Relaxed structures: Fd-3m LaPt2(111) on Fm-3m BaSe(100)

5 cells of LaPt2(111) on 6 of BaSe(100), with [1-21] along [011]; the film is strained by +1.7% and −2.2% in the plane and +0.4% along its normal. The learned potential PET-MAD placed the film on the substrate, for up to three pairs of terminations. DFT then relaxed up to 6 Å on each side of the interface, with the rest of the substrate held and the rest of the film rigid, and the same atoms of each slab alone.

The interface (36 Ba, 30 La, 60 Pt and 36 Se atoms), relaxed in r2SCAN+rVV10:
162
Lattice="-9.3468 0 0 -4.6734 -14.0203 0 0 0 44.8" pbc="T T F"
Se -9.345 -14.015 6.576
Se -4.672 -14.015 6.576
Ba -11.681 -11.68 6.599
Ba -7.008 -11.68 6.599
Se -9.345 -9.342 6.576
Se -4.672 -9.342 6.576
Ba -11.681 -7.006 6.599
Ba -7.008 -7.006 6.599
Se -9.345 -4.668 6.576
Se -4.672 -4.668 6.576
Ba -7.008 -2.333 6.599
Ba -2.334 -2.333 6.599
Ba -14.017 -14.015 9.829
Ba -9.344 -14.015 9.829
Se -11.682 -11.677 9.834
Se -7.008 -11.677 9.834
Ba -9.344 -9.342 9.829
Ba -4.67 -9.342 9.829
Se -7.008 -7.004 9.834
Se -2.335 -7.004 9.834
Ba -9.344 -4.668 9.829
Ba -4.67 -4.668 9.829
Se -7.008 -2.33 9.834
Se -2.335 -2.33 9.834
Ba -11.684 -11.684 13.149
Ba -7.01 -11.684 13.149
Se -9.347 -9.347 13.149
Se -4.673 -9.347 13.149
Ba -7.01 -7.01 13.149
Ba -2.337 -7.01 13.149
Se -9.347 -4.673 13.149
Se -4.673 -4.673 13.149
Ba -7.01 -2.337 13.149
Ba -2.337 -2.337 13.149
Se -4.673 0 13.149
Se 0 0 13.149
Se -11.684 -11.684 16.454
Se -7.01 -11.684 16.454
Ba -9.347 -9.347 16.454
Ba -4.673 -9.347 16.454
Se -7.01 -7.01 16.454
Se -2.337 -7.01 16.454
Ba -9.347 -4.673 16.454
Ba -4.673 -4.673 16.454
Se -7.01 -2.337 16.454
Se -2.337 -2.337 16.454
Ba -4.673 0 16.454
Ba 0 0 16.454
Se -4.676 0 19.639
Ba -11.717 -11.663 19.682
Se -9.321 -9.34 19.738
Se -4.648 -4.681 19.736
Ba -7.044 -2.357 19.68
Ba -6.969 -11.704 19.805
Se -4.703 -9.317 19.818
Ba -11.673 -7.029 19.799
Ba -7.001 -6.99 19.798
Se -9.376 -4.703 19.817
Ba -2.295 -2.316 19.805
Se -9.333 0.001 19.813
Se -11.727 -11.573 22.847
Se -7.053 -2.442 22.844
Ba -4.882 0 22.805
Ba -9.278 -9.521 22.967
Ba -4.609 -4.499 22.962
Se -7.005 -11.88 23.235
Ba -4.607 -9.269 23.205
Ba -9.28 -4.743 23.206
Se -2.33 -2.145 23.229
Se -11.578 -7.041 23.302
Se -6.906 -6.972 23.297
Ba -9.182 0.001 23.265
Pt -5.958 -11.171 25.422
Pt -10.678 -8.37 25.44
Pt -6.004 -5.634 25.44
Pt -1.283 -2.825 25.423
Pt -10.566 -14.016 25.573
La -7.463 -14.003 25.898
La -12.018 -11.321 25.87
La -7.343 -2.678 25.868
La -7.479 -8.306 26.034
La -2.807 -5.691 26.036
Pt -5.203 -12.618 27.634
Pt -9.867 -9.799 27.595
Pt -5.154 -9.826 27.608
Pt -9.829 -4.171 27.609
Pt -5.19 -4.202 27.594
Pt -0.526 -1.379 27.632
Pt -12.21 -14.003 27.741
Pt -7.514 -11.189 27.749
Pt -9.864 -6.989 27.723
Pt -5.194 -7.01 27.725
Pt -9.829 -12.607 27.758
Pt -2.854 -8.396 27.75
Pt -7.528 -5.594 27.752
Pt -2.84 -2.802 27.751
Pt -5.164 -1.394 27.764
La -12.257 -11.214 29.319
La -7.587 -2.788 29.318
La -7.573 -14.012 29.359
La -7.582 -8.414 29.394
La -2.907 -5.587 29.396
Pt -13.861 -14.01 29.913
Pt -9.197 -11.124 29.915
Pt -4.52 -8.461 29.916
Pt -9.193 -5.54 29.916
Pt -4.524 -2.879 29.915
La -10.734 -14.012 30.504
La -6.057 -11.214 30.45
La -10.746 -8.4 30.461
La -6.073 -5.602 30.465
La -1.384 -2.786 30.45
Pt -6.06 -14.017 32.164
Pt -13.075 -12.606 32.167
Pt -8.391 -12.605 32.167
Pt -10.733 -11.213 32.164
Pt -8.402 -9.802 32.167
Pt -3.718 -9.801 32.167
Pt -6.06 -8.409 32.164
Pt -8.391 -6.997 32.167
Pt -3.728 -6.998 32.167
Pt -10.733 -5.605 32.164
Pt -8.402 -4.194 32.167
Pt -3.718 -4.193 32.167
Pt -6.06 -2.801 32.164
Pt -8.391 -1.389 32.167
Pt -3.728 -1.389 32.167
La -10.74 -14.006 33.853
La -6.067 -11.202 33.853
La -10.74 -8.398 33.853
La -6.067 -5.594 33.853
La -1.393 -2.79 33.853
Pt -7.643 -14.01 34.418
Pt -12.316 -11.206 34.418
Pt -7.643 -8.402 34.418
Pt -2.97 -5.598 34.418
Pt -7.643 -2.794 34.418
La -13.899 -14.006 34.914
La -9.226 -11.202 34.914
La -4.553 -8.398 34.914
La -9.226 -5.594 34.914
La -4.553 -2.79 34.914
Pt -11.542 -12.618 36.678
Pt -6.886 -12.589 36.682
Pt -4.558 -11.218 36.694
Pt -11.559 -9.785 36.682
Pt -6.869 -9.814 36.678
Pt -9.231 -8.414 36.694
Pt -11.542 -7.01 36.678
Pt -6.886 -6.981 36.682
Pt -4.558 -5.61 36.694
Pt -6.869 -4.206 36.678
Pt -2.213 -4.177 36.682
Pt -9.231 -2.806 36.694
Pt -6.886 -1.373 36.682
Pt -2.195 -1.402 36.678
Pt -4.558 -0.002 36.694
La -13.883 -13.997 38.193
La -9.209 -11.193 38.193
La -4.536 -8.389 38.193
La -9.209 -5.585 38.193
La -4.536 -2.781 38.193

The strained slab of Fd-3m LaPt2(111) alone (30 La and 60 Pt atoms), relaxed in r2SCAN+rVV10:
90
Lattice="-9.3468 0 0 -4.6734 -14.0203 0 0 0 25.92" pbc="T T F"
Pt -5.921 -10.888 6.618
Pt -10.772 -8.245 6.616
Pt -5.996 -5.601 6.635
Pt -1.421 -2.938 6.616
Pt -5.917 -0.308 6.618
La -12.466 -10.519 6.76
La -3.106 -0.646 6.772
La -7.42 -8.286 6.916
La -2.974 -5.587 6.904
La -7.417 -2.889 6.918
Pt -9.911 -12.635 8.795
Pt -5.242 -12.579 8.796
Pt -7.569 -11.165 8.821
Pt -9.923 -9.793 8.796
Pt -0.571 -1.4 8.796
Pt -7.567 -0.024 8.822
Pt -5.248 -9.774 8.914
Pt -2.891 -8.321 8.9
Pt -9.882 -7 8.855
Pt -5.248 -6.979 8.89
Pt -7.573 -5.59 8.867
Pt -9.891 -4.194 8.858
Pt -5.242 -4.211 8.882
Pt -2.89 -2.86 8.898
Pt -5.247 -1.415 8.918
La -7.557 -13.953 10.298
La -12.23 -11.268 10.288
La -7.608 -8.413 10.431
La -7.603 -2.789 10.43
La -2.886 -5.598 10.469
Pt -13.829 -14.013 11.022
Pt -9.156 -11.206 11.021
Pt -4.474 -8.406 11.079
Pt -9.159 -5.599 11.063
Pt -4.473 -2.793 11.079
La -10.706 -14.001 11.607
La -6.031 -11.222 11.606
La -10.741 -8.452 11.608
La -6.064 -5.603 11.615
La -1.39 -2.753 11.609
Pt -6.058 -14.018 13.29
Pt -13.073 -12.606 13.294
Pt -8.389 -12.606 13.293
Pt -10.731 -11.214 13.29
Pt -8.399 -9.802 13.294
Pt -3.716 -9.802 13.293
Pt -6.058 -8.41 13.29
Pt -8.389 -6.998 13.293
Pt -3.726 -6.998 13.294
Pt -10.731 -5.606 13.29
Pt -8.399 -4.194 13.294
Pt -3.716 -4.194 13.293
Pt -6.058 -2.802 13.29
Pt -8.389 -1.39 13.293
Pt -3.726 -1.39 13.294
La -10.738 -14.007 14.98
La -6.065 -11.203 14.98
La -10.738 -8.399 14.98
La -6.065 -5.595 14.98
La -1.391 -2.791 14.98
Pt -7.641 -14.011 15.544
Pt -12.314 -11.207 15.544
Pt -7.641 -8.403 15.544
Pt -2.968 -5.599 15.544
Pt -7.641 -2.795 15.544
La -13.897 -14.007 16.04
La -9.224 -11.203 16.04
La -4.551 -8.398 16.04
La -9.224 -5.594 16.04
La -4.551 -2.79 16.04
Pt -11.54 -12.619 17.805
Pt -6.884 -12.59 17.809
Pt -4.556 -11.219 17.82
Pt -11.557 -9.786 17.809
Pt -6.867 -9.815 17.805
Pt -9.229 -8.414 17.82
Pt -11.54 -7.011 17.805
Pt -6.884 -6.982 17.809
Pt -4.556 -5.61 17.82
Pt -6.867 -4.207 17.805
Pt -2.211 -4.178 17.809
Pt -9.229 -2.806 17.82
Pt -6.884 -1.374 17.809
Pt -2.193 -1.403 17.805
Pt -4.556 -0.002 17.82
La -13.881 -13.998 19.319
La -9.207 -11.194 19.319
La -4.534 -8.39 19.319
La -9.207 -5.586 19.319
La -4.534 -2.782 19.319

The interface (36 Ba, 30 La, 60 Pt and 36 Se atoms), relaxed in r2SCAN+rVV10:
162
Lattice="-9.3468 0 0 -4.6734 -14.0203 0 0 0 44.8" pbc="T T F"
Se -9.345 -14.015 6.832
Se -4.672 -14.015 6.832
Se -9.345 -9.342 6.832
Se -4.672 -9.342 6.832
Se -9.345 -4.668 6.832
Se -4.672 -4.668 6.832
Ba -11.681 -11.68 6.855
Ba -7.008 -11.68 6.855
Ba -11.681 -7.006 6.855
Ba -7.008 -7.006 6.855
Ba -7.008 -2.333 6.855
Ba -2.334 -2.333 6.855
Ba -14.017 -14.015 10.084
Ba -9.344 -14.015 10.084
Se -11.682 -11.677 10.09
Se -7.008 -11.677 10.09
Ba -9.344 -9.342 10.084
Ba -4.67 -9.342 10.084
Se -7.008 -7.004 10.09
Se -2.335 -7.004 10.09
Ba -9.344 -4.668 10.084
Ba -4.67 -4.668 10.084
Se -7.008 -2.33 10.09
Se -2.335 -2.33 10.09
Ba -11.684 -11.684 13.405
Ba -7.01 -11.684 13.405
Se -9.347 -9.347 13.405
Se -4.673 -9.347 13.405
Ba -7.01 -7.01 13.405
Ba -2.337 -7.01 13.405
Se -9.347 -4.673 13.405
Se -4.673 -4.673 13.405
Ba -7.01 -2.337 13.405
Ba -2.337 -2.337 13.405
Se -4.673 0 13.405
Se 0 0 13.405
Se -11.684 -11.684 16.709
Se -7.01 -11.684 16.709
Ba -9.347 -9.347 16.709
Ba -4.673 -9.347 16.709
Se -7.01 -7.01 16.709
Se -2.337 -7.01 16.709
Ba -9.347 -4.673 16.709
Ba -4.673 -4.673 16.709
Se -7.01 -2.337 16.709
Se -2.337 -2.337 16.709
Ba -4.673 0 16.709
Ba 0 0 16.709
Ba -11.693 -11.679 19.986
Ba -7.017 -11.694 19.988
Se -9.356 -9.355 20.002
Se -4.674 -9.316 20.042
Ba -7.033 -7.018 19.957
Se -9.361 -4.677 19.994
Ba -7.035 -2.338 19.953
Se -4.675 -0.038 20.038
Se -0.01 -0.001 20
Ba -11.668 -7.01 20.092
Se -4.669 -4.676 20.084
Ba -2.321 -2.345 20.089
Se -7.062 -11.816 23.218
Se -11.735 -11.572 23.217
Se -7.104 -7.059 23.177
Se -7.104 -2.305 23.173
Ba -4.641 -13.909 23.339
Ba -9.312 -9.479 23.341
Ba -4.75 -9.204 23.344
Ba -9.288 -4.681 23.334
Ba -4.835 -4.68 23.348
Ba -4.764 -0.146 23.326
Se -11.622 -6.93 23.674
Se -2.276 -2.419 23.707
La -7.375 -12.601 26.155
La -12.049 -10.83 26.164
La -7.375 -7.286 26.221
La -2.547 -4.707 26.185
La -7.372 -2.099 26.215
Pt -13.703 -13.191 26.735
Pt -9.019 -10.218 26.734
Pt -4.47 -7.537 26.735
Pt -8.998 -4.695 26.749
Pt -4.478 -1.877 26.738
La -10.695 -7.709 27.16
La -1.335 -1.696 27.169
La -10.493 -13.314 27.56
La -5.828 -10.103 27.553
La -5.782 -4.696 27.562
Pt -5.909 -13.099 29.015
Pt -8.237 -11.683 29.048
Pt -10.582 -10.312 29.011
Pt -8.257 -8.864 29.035
Pt -3.536 -8.909 29.02
Pt -8.248 -6.094 29.042
Pt -3.522 -6.108 28.989
Pt -10.572 -4.692 28.97
Pt -8.245 -3.295 29.037
Pt -3.528 -3.293 28.995
Pt -8.258 -0.53 29.028
Pt -3.529 -0.489 29.014
Pt -12.909 -11.731 29.051
Pt -5.887 -7.477 29.131
Pt -5.886 -1.912 29.137
La -10.575 -7.483 30.663
La -1.228 -1.905 30.669
La -10.573 -13.09 30.806
La -5.899 -10.319 30.805
La -5.891 -4.695 30.807
Pt -7.456 -13.118 31.295
Pt -12.127 -10.292 31.296
Pt -7.491 -7.499 31.313
Pt -2.774 -4.698 31.283
Pt -7.495 -1.888 31.312
La -4.374 -13.109 31.838
La -9.048 -10.305 31.838
La -4.374 -7.501 31.838
La -9.048 -4.697 31.838
La -4.374 -1.893 31.838
Pt -9.029 -13.116 33.53
Pt -11.36 -11.704 33.533
Pt -6.697 -11.704 33.534
Pt -4.356 -10.311 33.53
Pt -11.371 -8.9 33.534
Pt -6.687 -8.9 33.533
Pt -9.029 -7.507 33.53
Pt -11.36 -6.096 33.533
Pt -6.697 -6.096 33.534
Pt -4.356 -4.703 33.53
Pt -6.687 -3.292 33.533
Pt -2.024 -3.292 33.534
Pt -9.029 -1.899 33.53
Pt -6.697 -0.488 33.534
Pt -2.013 -0.487 33.533
La -4.379 -13.106 35.246
La -9.053 -10.302 35.246
La -4.379 -7.498 35.246
La -9.053 -4.694 35.246
La -4.379 -1.89 35.246
Pt -10.607 -13.111 35.731
Pt -5.933 -10.307 35.731
Pt -10.607 -7.503 35.731
Pt -5.933 -4.699 35.731
Pt -1.26 -1.895 35.731
La -7.541 -13.105 36.849
La -12.214 -10.301 36.849
La -7.541 -7.497 36.849
La -2.868 -4.693 36.849
La -7.541 -1.889 36.849
Pt -12.227 -13.105 37.904
Pt -9.861 -11.671 37.921
Pt -5.188 -11.734 37.925
Pt -7.553 -10.301 37.904
Pt -9.861 -8.93 37.925
Pt -5.188 -8.867 37.921
Pt -2.88 -7.497 37.904
Pt -9.861 -6.063 37.921
Pt -5.188 -6.126 37.925
Pt -7.553 -4.693 37.904
Pt -9.861 -3.322 37.925
Pt -5.188 -3.259 37.921
Pt -2.88 -1.889 37.904
Pt -5.188 -0.518 37.925
Pt -0.515 -0.455 37.921

The strained slab of Fd-3m LaPt2(111) alone (30 La and 60 Pt atoms), relaxed in r2SCAN+rVV10:
90
Lattice="-9.3468 0 0 -4.6734 -14.0203 0 0 0 25.6" pbc="T T F"
La -7.416 -13.115 7.002
La -12.101 -10.286 6.987
La -7.392 -7.4 6.992
La -2.712 -4.817 6.994
La -7.428 -1.936 6.984
Pt -4.403 -13.111 7.527
Pt -9.09 -10.338 7.535
Pt -4.362 -7.499 7.541
Pt -9.032 -4.715 7.539
Pt -4.427 -1.873 7.534
La -10.628 -13.118 8.186
La -5.945 -10.279 8.194
La -10.548 -7.562 8.234
La -5.875 -4.653 8.23
La -1.27 -1.927 8.193
Pt -5.919 -13.11 9.816
Pt -12.93 -11.703 9.787
Pt -8.255 -11.722 9.793
Pt -10.59 -10.313 9.837
Pt -8.234 -8.908 9.791
Pt -3.576 -8.915 9.793
Pt -5.912 -7.492 9.816
Pt -8.245 -6.11 9.803
Pt -3.564 -6.101 9.802
Pt -10.585 -4.707 9.815
Pt -8.243 -3.295 9.79
Pt -3.567 -3.304 9.787
Pt -5.915 -1.889 9.841
Pt -8.261 -0.506 9.785
Pt -3.572 -0.492 9.791
La -10.593 -13.113 11.535
La -5.92 -10.312 11.541
La -1.246 -1.892 11.539
La -10.596 -7.502 11.557
La -5.922 -4.704 11.556
Pt -7.494 -13.112 12.072
Pt -12.175 -10.31 12.074
Pt -7.493 -7.507 12.072
Pt -2.819 -4.696 12.071
Pt -7.503 -1.894 12.074
La -4.404 -13.114 12.615
La -9.078 -10.31 12.615
La -4.404 -7.506 12.615
La -9.078 -4.702 12.615
La -4.404 -1.898 12.615
Pt -9.059 -13.12 14.307
Pt -11.391 -11.709 14.31
Pt -6.728 -11.709 14.311
Pt -4.386 -10.316 14.307
Pt -11.401 -8.905 14.311
Pt -6.717 -8.905 14.31
Pt -9.06 -7.512 14.307
Pt -6.728 -6.101 14.311
Pt -2.044 -6.101 14.31
Pt -4.386 -4.708 14.307
Pt -6.717 -3.296 14.31
Pt -2.054 -3.297 14.311
Pt -9.059 -1.904 14.307
Pt -6.728 -0.493 14.311
Pt -2.044 -0.492 14.31
La -4.41 -13.111 16.023
La -9.083 -10.307 16.023
La -4.41 -7.503 16.023
La -9.083 -4.699 16.023
La -4.41 -1.895 16.023
Pt -10.637 -13.116 16.508
Pt -5.964 -10.312 16.508
Pt -10.637 -7.508 16.508
Pt -5.964 -4.704 16.508
Pt -1.29 -1.899 16.508
La -7.571 -13.11 17.626
La -12.245 -10.306 17.626
La -7.571 -7.502 17.626
La -2.898 -4.697 17.626
La -7.571 -1.893 17.626
Pt -12.257 -13.11 18.681
Pt -9.892 -11.676 18.698
Pt -5.218 -11.739 18.703
Pt -7.584 -10.306 18.681
Pt -9.892 -8.935 18.703
Pt -5.218 -8.872 18.698
Pt -2.91 -7.502 18.681
Pt -9.892 -6.068 18.698
Pt -5.218 -6.131 18.703
Pt -7.584 -4.698 18.681
Pt -9.892 -3.326 18.703
Pt -5.218 -3.264 18.698
Pt -2.91 -1.894 18.681
Pt -5.218 -0.523 18.703
Pt -0.545 -0.46 18.698

The interface (36 Ba, 30 La, 60 Pt and 36 Se atoms), relaxed in r2SCAN+rVV10:
162
Lattice="-9.3468 0 0 -4.6734 -14.0203 0 0 0 46.08" pbc="T T F"
Se -9.345 -14.015 7.098
Se -4.672 -14.015 7.098
Ba -11.681 -11.68 7.12
Ba -7.008 -11.68 7.12
Se -9.345 -9.342 7.098
Se -4.672 -9.342 7.098
Ba -11.681 -7.006 7.12
Ba -7.008 -7.006 7.12
Se -9.345 -4.668 7.098
Se -4.672 -4.668 7.098
Ba -7.008 -2.333 7.12
Ba -2.334 -2.333 7.12
Ba -14.017 -14.015 10.35
Ba -9.344 -14.015 10.35
Ba -9.344 -9.342 10.35
Ba -4.67 -9.342 10.35
Ba -9.344 -4.668 10.35
Ba -4.67 -4.668 10.35
Se -11.682 -11.677 10.356
Se -7.008 -11.677 10.356
Se -7.008 -7.004 10.356
Se -2.335 -7.004 10.356
Se -7.008 -2.33 10.356
Se -2.335 -2.33 10.356
Ba -11.684 -11.684 13.671
Ba -7.01 -11.684 13.671
Se -9.347 -9.347 13.671
Se -4.673 -9.347 13.671
Ba -7.01 -7.01 13.671
Ba -2.337 -7.01 13.671
Se -9.347 -4.673 13.671
Se -4.673 -4.673 13.671
Ba -7.01 -2.337 13.671
Ba -2.337 -2.337 13.671
Se -4.673 0 13.671
Se 0 0 13.671
Se -11.684 -11.684 16.975
Se -7.01 -11.684 16.975
Ba -9.347 -9.347 16.975
Ba -4.673 -9.347 16.975
Se -7.01 -7.01 16.975
Se -2.337 -7.01 16.975
Ba -9.347 -4.673 16.975
Ba -4.673 -4.673 16.975
Se -7.01 -2.337 16.975
Se -2.337 -2.337 16.975
Ba -4.673 0 16.975
Ba 0 0 16.975
Ba -7.008 -11.701 20.207
Ba -7.006 -7.004 20.192
Ba -7.009 -2.33 20.249
Ba -11.687 -11.676 20.317
Se -4.693 -9.35 20.298
Se -9.327 -9.349 20.296
Ba -2.342 -7.021 20.336
Se -9.342 -4.681 20.324
Se -4.679 -4.677 20.326
Ba -2.338 -2.347 20.276
Se -9.347 -0.004 20.336
Se -4.674 0.001 20.335
Se -7.008 -11.736 23.427
Se -7.007 -6.987 23.411
Ba -9.262 -9.335 23.543
Se -2.339 -2.423 23.541
Se -7.012 -2.284 23.49
Ba -9.339 -13.988 23.642
Se -11.69 -11.569 23.637
Ba -4.756 -9.343 23.567
Ba -9.315 -4.725 23.606
Ba -4.71 -4.697 23.625
Ba -0.015 -0.004 23.645
Se -11.699 -7.107 23.683
La -11.642 -9.655 26.263
La -2.288 -3.668 26.33
La -6.976 -12.186 26.373
La -6.984 -6.819 26.383
La -6.968 -1.38 26.358
Pt -4.648 -13.763 27.714
Pt -9.327 -13.75 27.712
Pt -9.349 -10.954 27.738
Pt -4.605 -10.932 27.744
Pt -9.354 -8.155 27.727
Pt -4.613 -8.171 27.74
Pt -9.325 -5.364 27.715
Pt -4.644 -5.347 27.736
Pt -11.634 -12.386 27.836
Pt -6.971 -9.547 27.76
Pt -2.283 -6.728 27.849
Pt -6.969 -3.958 27.786
Pt -4.625 -2.567 27.765
Pt -9.325 -2.534 27.771
Pt -2.295 -1.099 27.806
La -11.698 -9.542 29.524
La -2.346 -3.997 29.534
La -7.027 -12.385 29.558
La -7.025 -6.751 29.563
La -7.027 -1.111 29.55
Pt -13.308 -12.365 30.003
Pt -8.588 -9.561 30.001
Pt -3.96 -6.76 30.005
Pt -8.598 -3.961 30.006
Pt -3.942 -1.142 30.006
La -10.186 -12.349 30.563
La -5.502 -9.565 30.553
La -10.18 -6.766 30.566
La -5.503 -3.943 30.559
La -0.839 -1.167 30.564
Pt -12.511 -13.764 32.269
Pt -7.848 -13.764 32.269
Pt -5.506 -12.371 32.266
Pt -12.521 -10.96 32.269
Pt -7.837 -10.96 32.269
Pt -10.18 -9.567 32.266
Pt -7.848 -8.156 32.269
Pt -3.164 -8.156 32.269
Pt -5.506 -6.763 32.266
Pt -7.837 -5.351 32.269
Pt -3.174 -5.352 32.269
Pt -10.18 -3.959 32.266
Pt -7.848 -2.548 32.269
Pt -3.164 -2.547 32.269
Pt -5.506 -1.155 32.266
La -10.189 -12.362 33.944
La -5.515 -9.558 33.944
La -10.189 -6.754 33.944
La -5.515 -3.95 33.944
La -0.842 -1.146 33.944
Pt -7.087 -12.366 34.503
Pt -11.76 -9.562 34.503
Pt -7.087 -6.758 34.503
Pt -2.414 -3.954 34.503
Pt -7.087 -1.15 34.503
La -13.348 -12.363 35.115
La -8.675 -9.559 35.115
La -4.001 -6.755 35.115
La -8.675 -3.951 35.115
La -4.001 -1.147 35.115
Pt -11.023 -13.757 36.733
Pt -6.33 -13.757 36.732
Pt -8.678 -12.376 36.724
Pt -11.003 -10.953 36.732
Pt -6.349 -10.953 36.733
Pt -4.004 -9.571 36.724
Pt -11.023 -8.149 36.733
Pt -6.33 -8.149 36.732
Pt -8.678 -6.767 36.724
Pt -11.003 -5.345 36.732
Pt -6.349 -5.345 36.733
Pt -4.004 -3.963 36.724
Pt -6.33 -2.541 36.732
Pt -1.676 -2.541 36.733
Pt -8.678 -1.159 36.724
La -13.355 -12.347 38.648
La -8.682 -9.543 38.648
La -4.009 -6.739 38.648
La -8.682 -3.935 38.648
La -4.009 -1.131 38.648
Pt -10.27 -12.346 38.946
Pt -5.597 -9.542 38.946
Pt -10.27 -6.738 38.946
Pt -5.597 -3.934 38.946
Pt -0.923 -1.13 38.946

The strained slab of Fd-3m LaPt2(111) alone (30 La and 60 Pt atoms), relaxed in r2SCAN+rVV10:
90
Lattice="-9.3468 0 0 -4.6734 -14.0203 0 0 0 25.92" pbc="T T F"
La -7.068 -12.362 6.648
La -11.74 -9.577 6.647
La -7.064 -6.756 6.649
La -2.393 -3.938 6.648
La -7.068 -1.116 6.644
Pt -9.306 -13.707 8.139
Pt -4.83 -13.734 8.14
Pt -11.723 -12.485 8.135
Pt -9.503 -10.93 8.14
Pt -4.632 -10.902 8.138
Pt -7.049 -9.685 8.135
Pt -9.305 -8.099 8.138
Pt -4.83 -8.126 8.141
Pt -2.375 -6.883 8.136
Pt -9.504 -5.323 8.142
Pt -4.629 -5.294 8.139
Pt -7.049 -4.076 8.136
Pt -9.304 -2.49 8.139
Pt -4.831 -2.518 8.14
Pt -2.376 -1.269 8.134
La -7.067 -12.366 9.903
La -11.74 -9.561 9.902
La -7.068 -6.759 9.902
La -2.394 -3.956 9.901
La -7.067 -1.155 9.901
Pt -13.307 -12.369 10.384
Pt -8.633 -9.564 10.384
Pt -3.961 -6.761 10.383
Pt -8.634 -3.956 10.383
Pt -3.96 -1.153 10.384
La -10.219 -12.37 10.935
La -5.545 -9.565 10.934
La -10.218 -6.761 10.931
La -5.545 -3.959 10.931
La -0.872 -1.154 10.933
Pt -12.548 -13.77 12.646
Pt -7.885 -13.77 12.647
Pt -5.543 -12.377 12.643
Pt -12.558 -10.966 12.647
Pt -7.875 -10.966 12.646
Pt -10.217 -9.573 12.643
Pt -7.885 -8.162 12.647
Pt -3.201 -8.162 12.646
Pt -5.543 -6.769 12.643
Pt -7.874 -5.357 12.646
Pt -3.211 -5.358 12.647
Pt -10.217 -3.965 12.643
Pt -7.885 -2.554 12.647
Pt -3.201 -2.554 12.646
Pt -5.543 -1.161 12.643
La -10.226 -12.368 14.321
La -5.552 -9.564 14.321
La -10.226 -6.76 14.321
La -5.552 -3.956 14.321
La -0.879 -1.152 14.321
Pt -7.124 -12.372 14.88
Pt -11.798 -9.568 14.88
Pt -7.124 -6.764 14.88
Pt -2.451 -3.96 14.88
Pt -7.124 -1.156 14.88
La -13.385 -12.369 15.492
La -8.712 -9.565 15.492
La -4.038 -6.761 15.492
La -8.712 -3.957 15.492
La -4.038 -1.153 15.492
Pt -11.06 -13.763 17.11
Pt -6.367 -13.763 17.109
Pt -8.715 -12.382 17.101
Pt -11.04 -10.959 17.109
Pt -6.386 -10.959 17.11
Pt -4.042 -9.577 17.101
Pt -11.06 -8.155 17.11
Pt -6.367 -8.155 17.109
Pt -8.715 -6.773 17.101
Pt -11.04 -5.351 17.109
Pt -6.386 -5.351 17.11
Pt -4.042 -3.969 17.101
Pt -6.367 -2.547 17.109
Pt -1.713 -2.546 17.11
Pt -8.715 -1.165 17.101
La -13.393 -12.353 19.026
La -8.719 -9.549 19.026
La -4.046 -6.745 19.026
La -8.719 -3.941 19.026
La -4.046 -1.137 19.026
Pt -10.307 -12.352 19.323
Pt -5.634 -9.548 19.323
Pt -10.307 -6.744 19.323
Pt -5.634 -3.94 19.323
Pt -0.961 -1.136 19.323
